Relaxed structures from a DFT study of Al(CH3)Cl2 adsorbed on Rh(211)

They can include metastable forms and reference structures, such as a clean host or a free molecule. Learned potentials proposed many of the starting structures, and made any amorphous part.

A slab (AlCCl2H3Rh72), relaxed in rev-vdW-DF2 with the first 36 atoms held:
79
Lattice="10.4379 0 0 -2.0876 10.227 0 0 0 25" pbc="T T F"
Rh 9.394 0.852 6
Rh 7.307 2.557 6
Rh 5.219 4.261 6
Rh 3.131 5.966 6
Rh 1.044 7.67 6
Rh -1.044 9.375 6
Rh 3.479 0 6.778
Rh 1.392 1.704 6.778
Rh -0.696 3.409 6.778
Rh 7.654 5.114 6.778
Rh 5.567 6.818 6.778
Rh 3.479 8.523 6.778
Rh 5.915 0.852 7.556
Rh 3.827 2.557 7.556
Rh 1.74 4.261 7.556
Rh -0.348 5.966 7.556
Rh 8.002 7.67 7.556
Rh 5.915 9.375 7.556
Rh 0 0 8.334
Rh 8.35 1.704 8.334
Rh 6.263 3.409 8.334
Rh 4.175 5.114 8.334
Rh 2.088 6.818 8.334
Rh 0 8.523 8.334
Rh 2.436 0.852 9.112
Rh 0.348 2.557 9.112
Rh 8.698 4.261 9.112
Rh 6.611 5.966 9.112
Rh 4.523 7.67 9.112
Rh 2.436 9.375 9.112
Rh 6.959 0 9.89
Rh 4.871 1.704 9.89
Rh 2.783 3.409 9.89
Rh 0.696 5.114 9.89
Rh -1.392 6.818 9.89
Rh 6.959 8.523 9.89
Rh 9.389 0.836 10.636
Rh 7.294 2.542 10.647
Rh 5.204 4.253 10.636
Rh 3.117 5.957 10.651
Rh 1.037 7.662 10.651
Rh -1.05 9.359 10.651
Rh 1.371 1.688 11.397
Rh 9.707 3.395 11.433
Rh 7.647 5.077 11.432
Rh 5.554 6.795 11.397
Rh 3.46 8.503 11.401
Rh 1.377 10.204 11.401
Rh 5.908 0.844 12.207
Rh 3.838 2.552 12.185
Rh 1.739 4.26 12.174
Rh -0.358 5.954 12.18
Rh 8.002 7.67 12.174
Rh 5.908 9.385 12.186
Rh 0.008 0.002 13.022
Rh 8.365 1.689 13.003
Rh 6.244 3.42 13.002
Rh 4.176 5.122 13.021
Rh 2.085 6.822 13.043
Rh 0.004 8.521 13.043
Rh 2.415 0.838 13.689
Rh 0.354 2.55 13.696
Rh 6.602 5.971 13.696
Rh 4.513 7.648 13.689
Rh 2.438 9.378 13.704
Rh 8.671 4.228 13.965
Rh 2.741 3.378 14.408
Rh 0.699 5.091 14.412
Rh 9.024 6.816 14.412
Rh 6.936 8.474 14.408
Rh 4.835 1.703 14.471
Rh 4.878 10.193 14.473
Al 7.301 2.559 15.213
C 8.62 4.171 16.145
H -0.77 4.001 16.434
H 8.294 5.186 16.42
Cl 8.024 0.767 16.498
Cl 5.392 2.902 16.497
H 8.052 3.53 16.863

A slab (AlCCl2H3Rh72), relaxed in rev-vdW-DF2 with the first 36 atoms held:
79
Lattice="10.4379 0 0 -2.0876 10.227 0 0 0 25" pbc="T T F"
Rh 9.394 0.852 6
Rh 7.307 2.557 6
Rh 5.219 4.261 6
Rh 3.131 5.966 6
Rh 1.044 7.67 6
Rh -1.044 9.375 6
Rh 3.479 0 6.778
Rh 1.392 1.704 6.778
Rh -0.696 3.409 6.778
Rh 7.654 5.114 6.778
Rh 5.567 6.818 6.778
Rh 3.479 8.523 6.778
Rh 5.915 0.852 7.556
Rh 3.827 2.557 7.556
Rh 1.74 4.261 7.556
Rh -0.348 5.966 7.556
Rh 8.002 7.67 7.556
Rh 5.915 9.375 7.556
Rh 0 0 8.334
Rh 8.35 1.704 8.334
Rh 6.263 3.409 8.334
Rh 4.175 5.114 8.334
Rh 2.088 6.818 8.334
Rh 0 8.523 8.334
Rh 2.436 0.852 9.112
Rh 0.348 2.557 9.112
Rh 8.698 4.261 9.112
Rh 6.611 5.966 9.112
Rh 4.523 7.67 9.112
Rh 2.436 9.375 9.112
Rh 6.959 0 9.89
Rh 4.871 1.704 9.89
Rh 2.783 3.409 9.89
Rh 0.696 5.114 9.89
Rh -1.392 6.818 9.89
Rh 6.959 8.523 9.89
Rh 9.383 0.841 10.648
Rh 5.213 4.241 10.634
Rh 1.029 7.663 10.635
Rh 7.297 2.541 10.651
Rh 3.118 5.951 10.653
Rh -1.061 9.363 10.654
Rh 1.368 1.687 11.4
Rh 9.724 3.388 11.403
Rh 7.635 5.095 11.397
Rh 5.534 6.8 11.431
Rh 3.467 8.493 11.415
Rh 1.374 10.21 11.393
Rh 5.907 0.857 12.174
Rh 3.808 2.57 12.196
Rh 1.739 4.258 12.199
Rh -0.333 5.962 12.195
Rh 8.014 7.657 12.199
Rh 5.927 9.371 12.179
Rh -0.001 0.005 13.038
Rh 8.353 1.704 13.037
Rh 6.255 3.41 13.025
Rh 4.191 5.099 13.031
Rh 2.073 6.836 13.022
Rh 0.004 8.534 13.016
Rh 2.419 0.825 13.685
Rh 0.332 2.561 13.702
Rh 8.652 4.226 13.685
Rh 6.613 5.953 13.701
Rh 2.42 9.389 13.688
Rh 4.527 7.691 13.796
Rh 6.942 0.007 14.408
Rh 4.841 1.655 14.412
Rh 9.018 6.787 14.447
Rh 6.957 8.5 14.417
Rh 2.754 3.342 14.477
Rh 0.641 5.128 14.489
Al 3.037 5.809 15.159
C -0.182 6.076 16.203
H -1.247 6.513 16.333
Cl 3.899 7.499 16.315
H 0.494 6.819 16.646
Cl 3.343 4.102 16.698
H -0.25 5.166 16.825

A slab (AlCCl2H3Rh72), relaxed in rev-vdW-DF2 with the first 36 atoms held:
79
Lattice="10.4379 0 0 -2.0876 10.227 0 0 0 25" pbc="T T F"
Rh 9.394 0.852 6
Rh 7.307 2.557 6
Rh 5.219 4.261 6
Rh 3.131 5.966 6
Rh 1.044 7.67 6
Rh -1.044 9.375 6
Rh 3.479 0 6.778
Rh 1.392 1.704 6.778
Rh -0.696 3.409 6.778
Rh 7.654 5.114 6.778
Rh 5.567 6.818 6.778
Rh 3.479 8.523 6.778
Rh 5.915 0.852 7.556
Rh 3.827 2.557 7.556
Rh 1.74 4.261 7.556
Rh -0.348 5.966 7.556
Rh 8.002 7.67 7.556
Rh 5.915 9.375 7.556
Rh 0 0 8.334
Rh 8.35 1.704 8.334
Rh 6.263 3.409 8.334
Rh 4.175 5.114 8.334
Rh 2.088 6.818 8.334
Rh 0 8.523 8.334
Rh 2.436 0.852 9.112
Rh 0.348 2.557 9.112
Rh 8.698 4.261 9.112
Rh 6.611 5.966 9.112
Rh 4.523 7.67 9.112
Rh 2.436 9.375 9.112
Rh 6.959 0 9.89
Rh 4.871 1.704 9.89
Rh 2.783 3.409 9.89
Rh 0.696 5.114 9.89
Rh -1.392 6.818 9.89
Rh 6.959 8.523 9.89
Rh 9.388 0.833 10.649
Rh 7.294 2.552 10.637
Rh 3.124 5.957 10.645
Rh -1.054 9.357 10.647
Rh 5.207 4.249 10.656
Rh 1.036 7.659 10.653
Rh 1.371 1.68 11.396
Rh 9.724 3.386 11.408
Rh 7.648 5.078 11.432
Rh 5.553 6.797 11.397
Rh 3.458 8.5 11.403
Rh 1.372 10.202 11.399
Rh 5.916 0.852 12.19
Rh 3.839 2.544 12.198
Rh 1.75 4.267 12.164
Rh -0.357 5.953 12.188
Rh 7.996 7.676 12.18
Rh 5.894 9.377 12.203
Rh 8.34 1.696 12.983
Rh 6.246 3.411 13.013
Rh 4.174 5.12 13.038
Rh 2.084 6.813 13.042
Rh -0.009 8.517 13.033
Rh -2.075 10.222 13.063
Rh 2.431 0.841 13.695
Rh 0.374 2.543 13.702
Rh 6.598 5.967 13.697
Rh 4.52 7.653 13.698
Rh 2.402 9.34 13.692
Rh 8.686 4.237 13.786
Rh 2.756 3.38 14.412
Rh 0.693 5.087 14.416
Rh 9.011 6.798 14.418
Rh 6.946 8.498 14.432
Rh 4.814 1.682 14.456
Rh 4.884 10.193 14.465
Al 9.223 1.136 15.302
Cl 8.588 3.342 16.033
Cl 5.855 0.82 16.377
H 8.119 9.544 16.894
C 9.915 0.374 16.989
H 0.369 0.946 17.292
H 9.147 0.461 17.773

A slab (AlCCl2H3Rh72), relaxed in rev-vdW-DF2 with the first 36 atoms held:
79
Lattice="10.4379 0 0 -2.0876 10.227 0 0 0 25" pbc="T T F"
Rh 9.394 0.852 6
Rh 7.307 2.557 6
Rh 5.219 4.261 6
Rh 3.131 5.966 6
Rh 1.044 7.67 6
Rh -1.044 9.375 6
Rh 3.479 0 6.778
Rh 1.392 1.704 6.778
Rh -0.696 3.409 6.778
Rh 7.654 5.114 6.778
Rh 5.567 6.818 6.778
Rh 3.479 8.523 6.778
Rh 5.915 0.852 7.556
Rh 3.827 2.557 7.556
Rh 1.74 4.261 7.556
Rh -0.348 5.966 7.556
Rh 8.002 7.67 7.556
Rh 5.915 9.375 7.556
Rh 0 0 8.334
Rh 8.35 1.704 8.334
Rh 6.263 3.409 8.334
Rh 4.175 5.114 8.334
Rh 2.088 6.818 8.334
Rh 0 8.523 8.334
Rh 2.436 0.852 9.112
Rh 0.348 2.557 9.112
Rh 8.698 4.261 9.112
Rh 6.611 5.966 9.112
Rh 4.523 7.67 9.112
Rh 2.436 9.375 9.112
Rh 6.959 0 9.89
Rh 4.871 1.704 9.89
Rh 2.783 3.409 9.89
Rh 0.696 5.114 9.89
Rh -1.392 6.818 9.89
Rh 6.959 8.523 9.89
Rh 9.38 0.845 10.64
Rh 7.296 2.546 10.648
Rh 1.036 7.657 10.648
Rh -1.048 9.359 10.64
Rh 5.207 4.252 10.651
Rh 3.124 5.952 10.651
Rh 1.369 1.676 11.449
Rh 9.73 3.38 11.409
Rh 7.635 5.092 11.395
Rh 5.547 6.794 11.397
Rh 3.462 8.499 11.395
Rh 1.366 10.209 11.409
Rh 5.919 0.849 12.171
Rh 3.814 2.549 12.182
Rh 1.735 4.247 12.182
Rh -0.352 5.969 12.171
Rh 7.988 7.674 12.193
Rh 5.922 9.361 12.193
Rh 8.334 1.71 13.006
Rh 6.256 3.412 13.032
Rh 4.175 5.113 13.044
Rh 2.092 6.812 13.032
Rh 0.009 8.508 13.006
Rh 8.337 10.211 12.997
Rh 8.677 4.267 13.683
Rh 6.601 5.955 13.696
Rh 4.513 7.658 13.696
Rh 2.445 9.355 13.683
Rh 2.456 0.825 13.794
Rh 0.318 2.571 13.795
Rh 4.878 1.68 14.408
Rh 2.784 3.409 14.421
Rh 0.67 5.115 14.408
Rh 9.024 6.771 14.409
Rh 4.83 10.195 14.408
Rh 6.95 8.512 14.507
Al 0.093 0.116 15.425
Cl 2.204 0.007 16.174
Cl -0.428 2.163 16.176
H 6.678 8.143 16.665
C 7.35 9.026 16.683
H 6.803 9.811 17.228
H 8.236 8.707 17.255

A slab (AlCCl2H3Rh72), relaxed in rev-vdW-DF2 with the first 36 atoms held:
79
Lattice="10.4379 0 0 -2.0876 10.227 0 0 0 25" pbc="T T F"
Rh 9.394 0.852 6
Rh 7.307 2.557 6
Rh 5.219 4.261 6
Rh 3.131 5.966 6
Rh 1.044 7.67 6
Rh -1.044 9.375 6
Rh 3.479 0 6.778
Rh 1.392 1.704 6.778
Rh -0.696 3.409 6.778
Rh 7.654 5.114 6.778
Rh 5.567 6.818 6.778
Rh 3.479 8.523 6.778
Rh 5.915 0.852 7.556
Rh 3.827 2.557 7.556
Rh 1.74 4.261 7.556
Rh -0.348 5.966 7.556
Rh 8.002 7.67 7.556
Rh 5.915 9.375 7.556
Rh 0 0 8.334
Rh 8.35 1.704 8.334
Rh 6.263 3.409 8.334
Rh 4.175 5.114 8.334
Rh 2.088 6.818 8.334
Rh 0 8.523 8.334
Rh 2.436 0.852 9.112
Rh 0.348 2.557 9.112
Rh 8.698 4.261 9.112
Rh 6.611 5.966 9.112
Rh 4.523 7.67 9.112
Rh 2.436 9.375 9.112
Rh 6.959 0 9.89
Rh 4.871 1.704 9.89
Rh 2.783 3.409 9.89
Rh 0.696 5.114 9.89
Rh -1.392 6.818 9.89
Rh 6.959 8.523 9.89
Rh 9.391 0.835 10.641
Rh 7.299 2.553 10.643
Rh 1.039 7.659 10.647
Rh 5.204 4.247 10.654
Rh 3.122 5.955 10.654
Rh -1.053 9.362 10.65
Rh 1.365 1.688 11.414
Rh 9.729 3.385 11.415
Rh 7.634 5.089 11.393
Rh 5.546 6.796 11.392
Rh 3.451 8.502 11.414
Rh 1.379 10.196 11.412
Rh 5.917 0.857 12.176
Rh 3.838 2.549 12.191
Rh 1.727 4.245 12.187
Rh -0.339 5.967 12.167
Rh 7.998 7.669 12.175
Rh 5.897 9.384 12.2
Rh 8.341 1.688 12.987
Rh 6.255 3.413 13.047
Rh 4.177 5.104 13.035
Rh 2.087 6.809 13.04
Rh -0.002 8.511 13.031
Rh -2.082 10.208 13.011
Rh 2.42 0.843 13.677
Rh 8.682 4.275 13.716
Rh 6.607 5.962 13.696
Rh 4.532 7.631 13.688
Rh 2.418 9.349 13.732
Rh 0.332 2.533 13.79
Rh 2.763 3.393 14.412
Rh 0.669 5.097 14.419
Rh 9.011 6.784 14.413
Rh 6.944 8.482 14.418
Rh 4.82 1.7 14.454
Rh 4.884 10.204 14.457
Al 8.031 2.323 15.37
Cl -0.222 1.908 16.081
Cl 3.125 10.211 16.109
H 6.095 3.346 16.739
C 7.111 2.997 16.977
H 7.685 3.84 17.391
H 7.044 2.204 17.738
